Relaxed structures from a DFT study of these cases:
- a 2-atom Ru cluster on bare cubic TaN(100), distorted
- a single Ru adatom on bare cubic TaN(100), distorted
- a 3-atom Ru cluster on bare cubic TaN(100), distorted
- a 4-atom Ru cluster on bare cubic TaN(100), distorted
- a 5-atom Ru cluster on bare cubic TaN(100), distorted
- a 6-atom Ru cluster on bare cubic TaN(100), distorted

They can include metastable forms and reference structures, such as a clean host or a free molecule. Learned potentials proposed many of the starting structures, and made any amorphous part.

A slab (N48Ru4Ta48), relaxed in PBEsol with the first 32 atoms held:
100
Lattice="12.4087 0 0 0 12.4087 0 0 0 23.4" pbc="T T F"
N 0 0 2
N 3.102 0 2
N 6.204 0 2
N 9.307 0 2
Ta 1.551 1.551 2
Ta 4.653 1.551 2
Ta 7.755 1.551 2
Ta 10.858 1.551 2
N 0 3.102 2
N 3.102 3.102 2
N 6.204 3.102 2
N 9.307 3.102 2
Ta 1.551 4.653 2
Ta 4.653 4.653 2
Ta 7.755 4.653 2
Ta 10.858 4.653 2
N 0 6.204 2
N 3.102 6.204 2
N 6.204 6.204 2
N 9.307 6.204 2
Ta 1.551 7.755 2
Ta 4.653 7.755 2
Ta 7.755 7.755 2
Ta 10.858 7.755 2
N 0 9.306 2
N 3.102 9.306 2
N 6.204 9.306 2
N 9.307 9.306 2
Ta 1.551 10.858 2
Ta 4.653 10.858 2
Ta 7.755 10.858 2
Ta 10.858 10.858 2
Ta 9.15 0.001 4.084
N 4.653 1.377 4.131
N 1.534 1.719 4.105
Ta 6.075 3.099 4.101
Ta 9.457 3.096 4.085
N 1.56 4.486 4.102
N 4.657 4.809 4.145
N 10.857 4.819 4.15
Ta 0.142 6.196 4.144
Ta 6.36 6.192 4.149
N 4.665 7.586 4.108
N 10.87 7.591 4.107
N 1.54 7.91 4.114
N 7.738 7.92 4.098
N 1.543 10.686 4.111
N 4.616 11.013 4.103
N 10.854 11.013 4.149
Ta 6.335 12.367 4.127
Ta 2.959 0.009 4.187
N 10.863 1.405 4.209
N 7.731 1.675 4.152
Ta 3.248 3.091 4.202
Ta 12.252 3.117 4.151
N 7.757 4.502 4.205
Ta 2.982 6.196 4.192
Ta 9.172 6.195 4.189
Ta 3.219 9.292 4.193
Ta 6.065 9.317 4.151
Ta 9.425 9.324 4.208
Ta 12.262 9.306 4.159
N 7.752 10.692 4.168
Ta 0.121 12.402 4.17
N 9.261 3.054 6.139
Ta 1.597 1.546 6.197
N 6.164 3.178 6.193
Ta 1.581 4.682 6.193
Ta 7.795 7.71 6.191
Ta 1.605 7.761 6.208
Ta 4.602 7.79 6.199
Ta 10.841 7.788 6.198
Ta 4.594 10.795 6.191
Ta 1.585 10.858 6.203
N 9.396 12.394 6.165
Ta 4.579 1.614 6.314
Ta 4.577 4.628 6.28
Ta 10.817 4.61 6.332
Ta 10.847 10.812 6.283
N 6.119 12.32 6.323
Ta 7.619 1.415 6.413
N 0.052 3.122 6.426
Ta 7.818 4.699 6.423
N 6.198 6.227 6.423
Ta 7.832 10.828 6.361
N 0.033 0.005 6.469
Ta 10.935 1.601 6.45
N 0.009 6.211 6.453
N 9.352 6.234 6.518
N 0.022 9.286 6.497
N 6.21 9.302 6.464
N 3.046 3.121 6.572
N 3.104 6.223 6.583
N 3.072 9.301 6.615
N 9.305 9.266 6.556
N 3.115 12.403 6.551
Ru 9.054 0.245 8.114
Ru 6.527 2.845 8.138
Ru 9.213 2.917 8.091
Ru 7.942 1.7 9.706

A slab (N48Ru4Ta48), relaxed in PBEsol with the first 32 atoms held:
100
Lattice="12.4087 0 0 0 12.4087 0 0 0 23.4" pbc="T T F"
N 0 0 2
N 3.102 0 2
N 6.204 0 2
N 9.307 0 2
Ta 1.551 1.551 2
Ta 4.653 1.551 2
Ta 7.755 1.551 2
Ta 10.858 1.551 2
N 0 3.102 2
N 3.102 3.102 2
N 6.204 3.102 2
N 9.307 3.102 2
Ta 1.551 4.653 2
Ta 4.653 4.653 2
Ta 7.755 4.653 2
Ta 10.858 4.653 2
N 0 6.204 2
N 3.102 6.204 2
N 6.204 6.204 2
N 9.307 6.204 2
Ta 1.551 7.755 2
Ta 4.653 7.755 2
Ta 7.755 7.755 2
Ta 10.858 7.755 2
N 0 9.306 2
N 3.102 9.306 2
N 6.204 9.306 2
N 9.307 9.306 2
Ta 1.551 10.858 2
Ta 4.653 10.858 2
Ta 7.755 10.858 2
Ta 10.858 10.858 2
Ta 2.93 6.204 4.032
N 4.628 1.381 4.105
N 10.869 1.401 4.115
N 1.535 1.714 4.124
N 7.751 1.713 4.112
Ta 6.025 3.079 4.128
Ta 12.277 3.107 4.146
N 7.724 4.481 4.106
N 10.86 4.827 4.104
Ta 0.163 6.204 4.11
Ta 6.316 6.204 4.145
N 10.86 7.581 4.104
N 7.724 7.928 4.105
Ta 6.026 9.329 4.128
Ta 12.277 9.301 4.145
N 1.535 10.694 4.124
N 7.751 10.695 4.112
N 4.628 11.028 4.105
N 10.87 11.008 4.114
Ta 0.134 0 4.151
Ta 6.324 0 4.172
Ta 9.192 0 4.203
Ta 3.231 3.122 4.17
Ta 9.427 3.107 4.192
N 1.543 4.506 4.19
N 4.656 4.789 4.17
Ta 9.172 6.204 4.198
N 4.656 7.619 4.17
N 1.543 7.903 4.19
Ta 3.231 9.286 4.17
Ta 9.427 9.301 4.192
Ta 2.965 0 4.255
N 3.128 6.204 6.05
Ta 1.596 1.456 6.247
Ta 4.625 1.501 6.228
Ta 7.82 1.499 6.205
Ta 10.773 1.55 6.206
Ta 10.771 4.609 6.189
Ta 7.836 4.67 6.194
Ta 7.836 7.738 6.194
Ta 10.771 7.8 6.189
Ta 4.625 10.908 6.227
Ta 7.819 10.909 6.205
Ta 10.773 10.859 6.206
Ta 1.596 10.952 6.247
N 6.204 3.108 6.348
N 12.322 6.204 6.32
N 6.204 9.3 6.348
N 3.104 3.017 6.425
N 12.386 3.112 6.381
N 6.294 6.204 6.401
N 12.386 9.296 6.381
N 3.104 9.392 6.424
N 6.251 0 6.524
N 12.364 0 6.466
Ta 1.551 4.737 6.505
Ta 4.672 4.735 6.53
Ta 1.551 7.671 6.505
Ta 4.672 7.674 6.53
N 3.127 0 6.643
N 9.269 3.083 6.609
N 9.337 6.204 6.595
N 9.269 9.326 6.608
N 9.323 0 6.682
Ru 3.095 3.906 8.264
Ru 3.095 8.504 8.264
Ru 1.892 6.205 8.595
Ru 4.282 6.205 8.625

A slab (N48Ru4Ta48), relaxed in PBEsol with the first 32 atoms held:
100
Lattice="12.4087 0 0 0 12.4087 0 0 0 23.4" pbc="T T F"
N 0 0 2
N 3.102 0 2
N 6.204 0 2
N 9.307 0 2
Ta 1.551 1.551 2
Ta 4.653 1.551 2
Ta 7.755 1.551 2
Ta 10.858 1.551 2
N 0 3.102 2
N 3.102 3.102 2
N 6.204 3.102 2
N 9.307 3.102 2
Ta 1.551 4.653 2
Ta 4.653 4.653 2
Ta 7.755 4.653 2
Ta 10.858 4.653 2
N 0 6.204 2
N 3.102 6.204 2
N 6.204 6.204 2
N 9.307 6.204 2
Ta 1.551 7.755 2
Ta 4.653 7.755 2
Ta 7.755 7.755 2
Ta 10.858 7.755 2
N 0 9.306 2
N 3.102 9.306 2
N 6.204 9.306 2
N 9.307 9.306 2
Ta 1.551 10.858 2
Ta 4.653 10.858 2
Ta 7.755 10.858 2
Ta 10.858 10.858 2
Ta 2.939 0.009 4.14
Ta 9.166 0.005 4.135
N 4.654 1.381 4.139
N 10.882 1.376 4.1
N 1.552 1.725 4.104
N 7.74 1.691 4.146
N 1.575 4.484 4.102
N 7.768 4.474 4.104
N 4.65 4.811 4.102
N 10.823 4.804 4.116
Ta 9.151 6.199 4.126
N 10.854 7.577 4.112
N 1.544 7.903 4.138
Ta 3.284 9.271 4.082
Ta 6.05 9.31 4.076
N 1.57 10.681 4.138
N 10.862 11.019 4.099
Ta 6.356 12.368 4.088
Ta 3.259 3.094 4.15
Ta 6.07 3.078 4.23
Ta 9.434 3.07 4.165
Ta 12.287 3.108 4.209
Ta 0.127 6.191 4.186
Ta 2.963 6.211 4.15
Ta 6.348 6.211 4.189
N 4.67 7.595 4.248
N 7.749 7.913 4.174
Ta 9.424 9.295 4.19
Ta 12.302 9.303 4.213
N 7.774 10.71 4.239
N 4.628 11.002 4.173
Ta 0.151 12.396 4.166
N 6.188 9.328 6.137
N 6.26 0.02 6.175
Ta 1.483 1.56 6.187
Ta 10.911 1.6 6.193
Ta 1.488 4.641 6.193
Ta 4.697 4.584 6.197
Ta 10.927 4.598 6.21
Ta 7.727 4.683 6.193
Ta 10.876 7.778 6.202
N 3.038 9.231 6.161
Ta 10.885 10.814 6.192
N 3.035 0.076 6.349
Ta 4.731 1.612 6.303
Ta 7.747 1.562 6.284
Ta 1.516 7.709 6.265
Ta 7.74 7.761 6.34
Ta 1.486 10.82 6.285
N 3.112 6.16 6.413
N 9.322 6.181 6.437
Ta 4.518 10.975 6.438
N 9.341 12.407 6.399
N 3.099 3.094 6.469
N 9.326 3.117 6.499
N 6.199 6.157 6.521
Ta 4.723 7.683 6.48
N 9.357 9.281 6.514
Ta 7.836 10.793 6.46
N 12.39 12.405 6.537
N 0.016 3.098 6.644
N 6.261 3.13 6.573
N 12.372 6.186 6.566
N 12.401 9.278 6.557
Ru 6.092 9.399 8.093
Ru 3.43 9.501 8.114
Ru 6.006 12.069 8.122
Ru 4.87 10.632 9.711

A slab (N48Ru4Ta48, net moment 0.9 μB), relaxed in r2SCAN+rVV10 with the first 32 atoms held:
100
Lattice="12.4087 0 0 0 12.4087 0 0 0 23.4" pbc="T T F"
N 0 0 2
N 3.102 0 2
N 6.204 0 2
N 9.307 0 2
Ta 1.551 1.551 2
Ta 4.653 1.551 2
Ta 7.755 1.551 2
Ta 10.858 1.551 2
N 0 3.102 2
N 3.102 3.102 2
N 6.204 3.102 2
N 9.307 3.102 2
Ta 1.551 4.653 2
Ta 4.653 4.653 2
Ta 7.755 4.653 2
Ta 10.858 4.653 2
N 0 6.204 2
N 3.102 6.204 2
N 6.204 6.204 2
N 9.307 6.204 2
Ta 1.551 7.755 2
Ta 4.653 7.755 2
Ta 7.755 7.755 2
Ta 10.858 7.755 2
N 0 9.306 2
N 3.102 9.306 2
N 6.204 9.306 2
N 9.307 9.306 2
Ta 1.551 10.858 2
Ta 4.653 10.858 2
Ta 7.755 10.858 2
Ta 10.858 10.858 2
Ta 2.915 6.217 4.038
Ta 0.18 0.003 4.122
N 4.649 1.368 4.128
N 10.885 1.39 4.132
N 1.532 1.734 4.144
N 7.747 1.736 4.111
Ta 6.001 3.089 4.127
Ta 12.26 3.121 4.139
N 7.72 4.476 4.13
N 10.866 4.849 4.105
Ta 0.186 6.217 4.103
Ta 6.322 6.206 4.137
N 10.862 7.569 4.125
N 7.713 7.941 4.105
Ta 3.238 9.302 4.146
Ta 6.001 9.338 4.127
Ta 12.264 9.289 4.148
N 7.746 10.681 4.14
N 10.89 11.024 4.111
N 4.644 11.051 4.105
Ta 6.354 0.003 4.183
Ta 9.191 0 4.217
Ta 3.251 3.115 4.155
Ta 9.437 3.115 4.226
N 1.544 4.506 4.195
N 4.647 4.8 4.186
Ta 9.162 6.208 4.23
N 4.654 7.625 4.176
N 1.543 7.914 4.216
Ta 9.436 9.299 4.224
N 1.528 10.685 4.184
Ta 2.975 -0.001 4.309
N 3.111 6.215 6.07
Ta 4.609 1.476 6.245
Ta 7.84 1.476 6.217
Ta 10.747 1.555 6.224
Ta 10.755 4.59 6.196
Ta 7.845 4.68 6.216
Ta 7.847 7.706 6.202
Ta 10.763 7.799 6.208
Ta 10.747 10.839 6.21
Ta 4.601 10.902 6.248
Ta 7.842 10.913 6.232
Ta 1.651 1.432 6.284
N 6.184 3.119 6.33
N 12.342 6.2 6.298
N 6.186 9.28 6.324
Ta 1.652 10.965 6.306
N 3.11 3.04 6.418
N 12.389 3.12 6.364
N 6.282 6.198 6.402
N 12.384 9.283 6.381
N 3.107 9.354 6.4
N 12.386 12.405 6.419
N 6.25 12.401 6.533
Ta 1.554 4.736 6.573
Ta 4.648 4.739 6.618
Ta 1.573 7.677 6.615
Ta 4.642 7.657 6.633
N 9.244 3.082 6.659
N 9.36 6.197 6.664
N 9.245 9.31 6.654
N 3.153 0 6.779
N 9.341 12.404 6.759
Ru 3.057 3.933 8.342
Ru 3.092 8.563 8.336
Ru 1.878 6.221 8.695
Ru 4.293 6.216 8.717

A slab (N48Ru4Ta48), relaxed in RPBE with the first 32 atoms held:
100
Lattice="12.4087 0 0 0 12.4087 0 0 0 23.4" pbc="T T F"
N 0 0 2
N 3.102 0 2
N 6.204 0 2
N 9.307 0 2
Ta 1.551 1.551 2
Ta 4.653 1.551 2
Ta 7.755 1.551 2
Ta 10.858 1.551 2
N 0 3.102 2
N 3.102 3.102 2
N 6.204 3.102 2
N 9.307 3.102 2
Ta 1.551 4.653 2
Ta 4.653 4.653 2
Ta 7.755 4.653 2
Ta 10.858 4.653 2
N 0 6.204 2
N 3.102 6.204 2
N 6.204 6.204 2
N 9.307 6.204 2
Ta 1.551 7.755 2
Ta 4.653 7.755 2
Ta 7.755 7.755 2
Ta 10.858 7.755 2
N 0 9.306 2
N 3.102 9.306 2
N 6.204 9.306 2
N 9.307 9.306 2
Ta 1.551 10.858 2
Ta 4.653 10.858 2
Ta 7.755 10.858 2
Ta 10.858 10.858 2
N 10.857 4.829 4.148
Ta 0.163 6.202 4.138
Ta 2.975 6.203 4.082
N 10.86 7.581 4.148
Ta 0.124 0.001 4.213
Ta 6.297 0 4.238
N 4.609 1.392 4.154
N 10.883 1.426 4.153
N 1.543 1.71 4.186
N 7.745 1.701 4.174
Ta 3.219 3.128 4.183
Ta 6.032 3.079 4.171
Ta 12.291 3.125 4.193
N 7.72 4.488 4.159
N 4.661 4.78 4.24
Ta 6.306 6.205 4.181
N 4.662 7.63 4.239
N 7.721 7.922 4.158
Ta 3.218 9.279 4.181
Ta 6.034 9.331 4.169
Ta 12.288 9.288 4.193
N 1.543 10.699 4.187
N 7.747 10.71 4.173
N 4.608 11.015 4.159
N 10.882 10.988 4.154
Ta 9.22 0.002 4.259
Ta 9.417 3.108 4.259
N 1.553 4.53 4.273
Ta 9.181 6.205 4.279
N 1.55 7.878 4.267
Ta 9.418 9.303 4.255
Ta 2.969 12.407 4.367
N 3.096 6.207 6.156
Ta 4.622 1.499 6.34
Ta 7.833 1.469 6.333
Ta 10.746 1.499 6.322
Ta 10.766 4.617 6.284
Ta 7.833 4.68 6.294
Ta 7.834 7.73 6.294
Ta 10.765 7.795 6.284
Ta 4.623 10.918 6.347
Ta 7.832 10.941 6.331
Ta 10.745 10.91 6.321
Ta 1.591 1.466 6.373
N 6.184 3.125 6.424
N 12.343 6.205 6.379
N 6.185 9.288 6.421
Ta 1.592 10.948 6.378
N 3.101 3.046 6.52
N 12.389 3.124 6.461
N 6.271 6.205 6.482
N 12.386 9.289 6.457
N 3.101 9.366 6.5
N 12.368 0.001 6.625
N 6.232 0.003 6.7
Ta 1.562 4.738 6.742
Ta 1.559 7.678 6.737
Ta 4.638 7.675 6.749
N 3.114 0.004 6.831
N 9.264 3.082 6.751
Ta 4.635 4.742 6.753
N 9.339 6.205 6.789
N 9.264 9.328 6.753
N 9.306 0.002 7.014
Ru 3.087 3.868 8.505
Ru 3.085 8.583 8.482
Ru 1.861 6.223 8.862
Ru 4.304 6.223 8.875

A slab (N48Ru4Ta48, net moment 2.7 μB), relaxed in r2SCAN+rVV10 with the first 32 atoms held:
100
Lattice="12.4087 0 0 0 12.4087 0 0 0 23.4" pbc="T T F"
N 0 0 2
N 3.102 0 2
N 6.204 0 2
N 9.307 0 2
Ta 1.551 1.551 2
Ta 4.653 1.551 2
Ta 7.755 1.551 2
Ta 10.858 1.551 2
N 0 3.102 2
N 3.102 3.102 2
N 6.204 3.102 2
N 9.307 3.102 2
Ta 1.551 4.653 2
Ta 4.653 4.653 2
Ta 7.755 4.653 2
Ta 10.858 4.653 2
N 0 6.204 2
N 3.102 6.204 2
N 6.204 6.204 2
N 9.307 6.204 2
Ta 1.551 7.755 2
Ta 4.653 7.755 2
Ta 7.755 7.755 2
Ta 10.858 7.755 2
N 0 9.306 2
N 3.102 9.306 2
N 6.204 9.306 2
N 9.307 9.306 2
Ta 1.551 10.858 2
Ta 4.653 10.858 2
Ta 7.755 10.858 2
Ta 10.858 10.858 2
Ta 6.348 0.098 4.086
Ta 9.159 0.148 4.136
N 10.944 1.428 4.087
N 1.583 1.717 4.112
Ta 3.313 3.077 4.116
N 1.652 4.468 4.112
N 10.73 4.695 4.148
N 4.662 4.808 4.112
Ta 2.954 6.212 4.141
Ta 9.111 6.151 4.098
N 10.814 7.544 4.098
N 1.487 7.876 4.12
Ta 3.287 9.236 4.103
Ta 6.011 9.283 4.067
Ta 9.441 9.318 4.146
N 1.549 10.621 4.142
Ta 2.889 12.365 4.135
N 4.581 1.336 4.178
Ta 9.265 2.91 4.154
N 7.729 4.427 4.151
Ta 0.091 6.127 4.199
N 7.771 7.921 4.178
Ta 12.262 9.31 4.239
N 7.768 10.813 4.188
N 4.63 10.978 4.16
N 10.81 11.062 4.16
Ta 0.152 12.38 4.193
Ta 6.122 2.983 4.323
Ta 12.333 3.134 4.261
Ta 6.332 6.207 4.279
N 4.668 7.575 4.301
N 7.689 1.601 4.779
N 6.172 9.382 6.143
Ta 1.433 1.557 6.211
Ta 10.928 1.616 6.207
Ta 10.951 4.543 6.248
Ta 1.426 4.585 6.218
Ta 4.695 4.557 6.214
Ta 7.687 4.774 6.247
Ta 1.469 7.66 6.22
Ta 10.897 7.813 6.192
N 3.012 9.195 6.186
Ta 10.968 10.799 6.228
N 6.258 12.396 6.206
N 3.039 0.041 6.306
Ta 4.747 1.592 6.35
Ta 1.468 10.789 6.299
N 3.089 3.072 6.42
N 3.09 6.147 6.382
N 9.303 6.21 6.389
Ta 7.647 7.706 6.356
N 9.338 9.305 6.425
N 9.335 12.376 6.394
N 9.3 3.096 6.513
Ta 4.765 7.709 6.54
Ta 7.81 10.826 6.513
Ta 4.55 10.961 6.527
N 12.327 6.155 6.601
N 0.026 9.242 6.647
N 12.381 12.394 6.611
N 6.266 3.173 6.73
N 6.124 6.134 6.677
Ta 7.608 1.568 6.783
N 0.012 3.075 6.827
Ru 6.156 9.408 8.143
Ru 3.483 9.543 8.198
Ru 6.069 12.095 8.19
Ru 4.922 10.596 9.824

A slab (N48Ru4Ta48), relaxed in RPBE with the first 32 atoms held:
100
Lattice="12.4087 0 0 0 12.4087 0 0 0 23.4" pbc="T T F"
N 0 0 2
N 3.102 0 2
N 6.204 0 2
N 9.307 0 2
Ta 1.551 1.551 2
Ta 4.653 1.551 2
Ta 7.755 1.551 2
Ta 10.858 1.551 2
N 0 3.102 2
N 3.102 3.102 2
N 6.204 3.102 2
N 9.307 3.102 2
Ta 1.551 4.653 2
Ta 4.653 4.653 2
Ta 7.755 4.653 2
Ta 10.858 4.653 2
N 0 6.204 2
N 3.102 6.204 2
N 6.204 6.204 2
N 9.307 6.204 2
Ta 1.551 7.755 2
Ta 4.653 7.755 2
Ta 7.755 7.755 2
Ta 10.858 7.755 2
N 0 9.306 2
N 3.102 9.306 2
N 6.204 9.306 2
N 9.307 9.306 2
Ta 1.551 10.858 2
Ta 4.653 10.858 2
Ta 7.755 10.858 2
Ta 10.858 10.858 2
N 10.786 1.412 4.147
N 1.5 1.611 4.134
N 7.754 1.581 4.149
N 1.69 4.725 4.148
Ta 3.051 0.039 4.162
N 4.749 1.405 4.19
Ta 3.216 3.084 4.231
Ta 9.359 3.127 4.233
Ta 12.34 3.17 4.189
N 7.696 4.673 4.167
N 4.743 4.776 4.233
N 10.645 4.865 4.19
Ta 12.384 6.151 4.231
Ta 3.271 6.375 4.2
Ta 6.226 6.419 4.184
Ta 9.092 6.42 4.187
N 1.521 7.756 4.151
N 10.836 7.815 4.168
Ta 3.279 9.136 4.165
Ta 6.237 9.275 4.159
Ta 9.094 9.287 4.185
N 1.692 10.753 4.196
N 10.742 10.774 4.228
Ta 6.374 12.233 4.165
Ta 9.134 12.24 4.2
Ta 0.025 12.3 4.228
N 4.649 10.862 4.253
Ta 6.127 3.079 4.379
Ta 0.023 9.38 4.383
N 4.783 7.808 4.927
N 7.703 10.728 4.928
N 7.648 7.865 4.988
N 6.223 0.052 6.345
Ta 1.415 1.688 6.3
Ta 10.985 1.686 6.314
Ta 1.416 4.526 6.314
Ta 7.71 4.593 6.324
Ta 10.956 4.553 6.347
Ta 10.918 7.804 6.327
N 3.051 9.288 6.345
N 3.027 0.074 6.355
Ta 7.7 1.614 6.378
Ta 4.668 4.589 6.364
Ta 1.487 7.813 6.382
Ta 10.921 10.841 6.364
N 9.344 0.019 6.466
Ta 4.698 1.618 6.471
N 3.083 6.166 6.467
N 9.31 6.199 6.502
Ta 1.483 10.81 6.476
N 12.397 0.028 6.641
N 3.074 3.114 6.643
N 9.324 3.116 6.614
N 12.394 6.186 6.611
N 6.148 9.364 6.563
Ta 4.558 10.952 6.691
N 6.201 3.125 6.832
N 6.204 6.139 6.823
N 9.371 9.308 6.827
N 12.385 9.31 6.839
Ta 4.715 7.742 6.974
Ta 7.683 7.827 6.995
Ta 7.768 10.796 6.975
N 12.386 3.125 7.137
Ru 3.269 9.676 8.421
Ru 5.833 12.24 8.422
Ru 5.995 9.514 8.586
Ru 4.673 10.837 10.102

A slab (N48Ru5Ta48), relaxed in PBEsol with the first 32 atoms held:
101
Lattice="12.4087 0 0 0 12.4087 0 0 0 23.4" pbc="T T F"
N 0 0 2
N 3.102 0 2
N 6.204 0 2
N 9.307 0 2
Ta 1.551 1.551 2
Ta 4.653 1.551 2
Ta 7.755 1.551 2
Ta 10.858 1.551 2
N 0 3.102 2
N 3.102 3.102 2
N 6.204 3.102 2
N 9.307 3.102 2
Ta 1.551 4.653 2
Ta 4.653 4.653 2
Ta 7.755 4.653 2
Ta 10.858 4.653 2
N 0 6.204 2
N 3.102 6.204 2
N 6.204 6.204 2
N 9.307 6.204 2
Ta 1.551 7.755 2
Ta 4.653 7.755 2
Ta 7.755 7.755 2
Ta 10.858 7.755 2
N 0 9.306 2
N 3.102 9.306 2
N 6.204 9.306 2
N 9.307 9.306 2
Ta 1.551 10.858 2
Ta 4.653 10.858 2
Ta 7.755 10.858 2
Ta 10.858 10.858 2
Ta 2.943 6.202 4.047
N 4.652 1.377 4.089
N 10.869 1.405 4.106
N 1.562 1.721 4.09
N 7.765 1.721 4.108
Ta 3.262 3.113 4.135
Ta 6.051 3.104 4.142
Ta 12.279 3.129 4.15
N 7.737 4.492 4.121
N 10.868 4.831 4.128
Ta 0.176 6.193 4.131
N 10.874 7.582 4.127
N 7.753 7.921 4.112
Ta 3.268 9.311 4.074
Ta 6.058 9.315 4.136
N 1.554 10.695 4.139
N 7.779 10.694 4.107
N 10.879 11.025 4.108
Ta 0.152 0.01 4.156
Ta 9.188 0.008 4.196
Ta 9.443 3.116 4.189
N 1.565 4.502 4.187
N 4.663 4.795 4.195
Ta 6.306 6.205 4.158
Ta 9.178 6.206 4.214
N 4.664 7.627 4.2
N 1.557 7.898 4.181
Ta 9.455 9.306 4.181
Ta 12.287 9.299 4.158
N 4.658 11.012 4.155
Ta 2.973 12.382 4.223
Ta 6.341 12.404 4.162
N 3.129 6.199 6.071
Ta 1.548 1.467 6.19
Ta 4.675 1.525 6.183
Ta 7.777 1.499 6.204
Ta 10.829 1.544 6.198
Ta 10.808 4.629 6.232
Ta 7.859 4.689 6.24
Ta 7.858 7.723 6.235
Ta 10.8 7.77 6.236
N 3.1 9.318 6.191
Ta 7.795 10.911 6.201
Ta 10.819 10.865 6.199
Ta 1.506 10.915 6.316
Ta 4.728 10.926 6.33
N 3.112 3.023 6.392
N 0.017 3.096 6.402
N 6.215 3.101 6.383
N 6.306 6.206 6.428
N 12.349 6.198 6.351
N 6.237 9.307 6.36
N 12.387 9.3 6.402
N 3.113 0.02 6.534
N 12.373 0.002 6.522
Ta 1.651 4.632 6.536
Ta 4.593 4.649 6.537
Ta 1.605 7.761 6.514
Ta 4.628 7.755 6.534
N 6.236 0.011 6.584
N 9.324 0.006 6.619
N 9.29 3.055 6.557
N 9.348 6.2 6.601
N 9.294 9.348 6.562
Ru 3.128 9.774 8.096
Ru 0.777 6.185 8.243
Ru 5.387 6.184 8.297
Ru 3.088 7.376 8.607
Ru 3.091 4.938 8.665

A slab (N48Ru5Ta48), relaxed in PBEsol with the first 32 atoms held:
101
Lattice="12.4087 0 0 0 12.4087 0 0 0 23.4" pbc="T T F"
N 0 0 2
N 3.102 0 2
N 6.204 0 2
N 9.307 0 2
Ta 1.551 1.551 2
Ta 4.653 1.551 2
Ta 7.755 1.551 2
Ta 10.858 1.551 2
N 0 3.102 2
N 3.102 3.102 2
N 6.204 3.102 2
N 9.307 3.102 2
Ta 1.551 4.653 2
Ta 4.653 4.653 2
Ta 7.755 4.653 2
Ta 10.858 4.653 2
N 0 6.204 2
N 3.102 6.204 2
N 6.204 6.204 2
N 9.307 6.204 2
Ta 1.551 7.755 2
Ta 4.653 7.755 2
Ta 7.755 7.755 2
Ta 10.858 7.755 2
N 0 9.306 2
N 3.102 9.306 2
N 6.204 9.306 2
N 9.307 9.306 2
Ta 1.551 10.858 2
Ta 4.653 10.858 2
Ta 7.755 10.858 2
Ta 10.858 10.858 2
Ta 2.948 0 4.091
Ta 6.356 0 4.083
Ta 9.155 -0.001 4.15
N 10.864 1.381 4.104
N 1.556 4.488 4.103
N 7.768 4.483 4.102
N 4.654 4.801 4.101
N 10.839 4.813 4.103
N 10.85 7.59 4.114
Ta 3.258 9.275 4.086
Ta 6.041 9.285 4.074
N 4.645 10.998 4.122
N 10.855 11.008 4.104
N 4.653 1.395 4.175
N 1.545 1.709 4.152
N 7.762 1.704 4.158
Ta 3.248 3.084 4.158
Ta 6.079 3.08 4.216
Ta 9.447 3.086 4.159
Ta 12.281 3.096 4.187
Ta 0.127 6.204 4.181
Ta 2.97 6.21 4.166
Ta 6.343 6.209 4.189
Ta 9.147 6.209 4.153
N 4.657 7.587 4.209
N 1.545 7.901 4.152
N 7.742 7.913 4.17
Ta 9.418 9.303 4.193
Ta 12.293 9.3 4.203
N 1.559 10.695 4.161
N 7.744 10.705 4.197
Ta 0.144 12.4 4.2
N 6.228 0.009 6.182
N 3.093 0.07 6.19
Ta 10.884 1.576 6.195
Ta 4.696 4.593 6.196
Ta 10.896 4.645 6.197
Ta 1.511 4.679 6.192
Ta 7.74 4.665 6.194
Ta 10.873 7.761 6.205
N 2.983 9.28 6.191
N 6.255 9.26 6.185
Ta 10.875 10.846 6.2
Ta 1.482 1.493 6.3
Ta 7.716 1.553 6.313
Ta 1.53 7.707 6.282
Ta 7.764 7.756 6.306
Ta 4.644 10.824 6.318
Ta 1.452 10.916 6.348
N 9.325 0.02 6.436
Ta 4.702 1.625 6.356
N 3.084 3.108 6.433
N 3.114 6.151 6.445
Ta 4.642 7.707 6.436
Ta 7.829 10.84 6.398
N 9.32 3.112 6.487
N 6.194 6.19 6.505
N 9.323 6.181 6.487
N 9.351 9.296 6.51
N 12.407 9.302 6.529
N 12.323 0.016 6.568
N 0.007 3.109 6.566
N 6.251 3.141 6.577
N 12.377 6.19 6.579
Ru 3.482 9.404 8.143
Ru 3.31 12.059 8.146
Ru 5.972 12.154 8.146
Ru 6.047 9.561 8.164
Ru 4.667 10.835 9.799
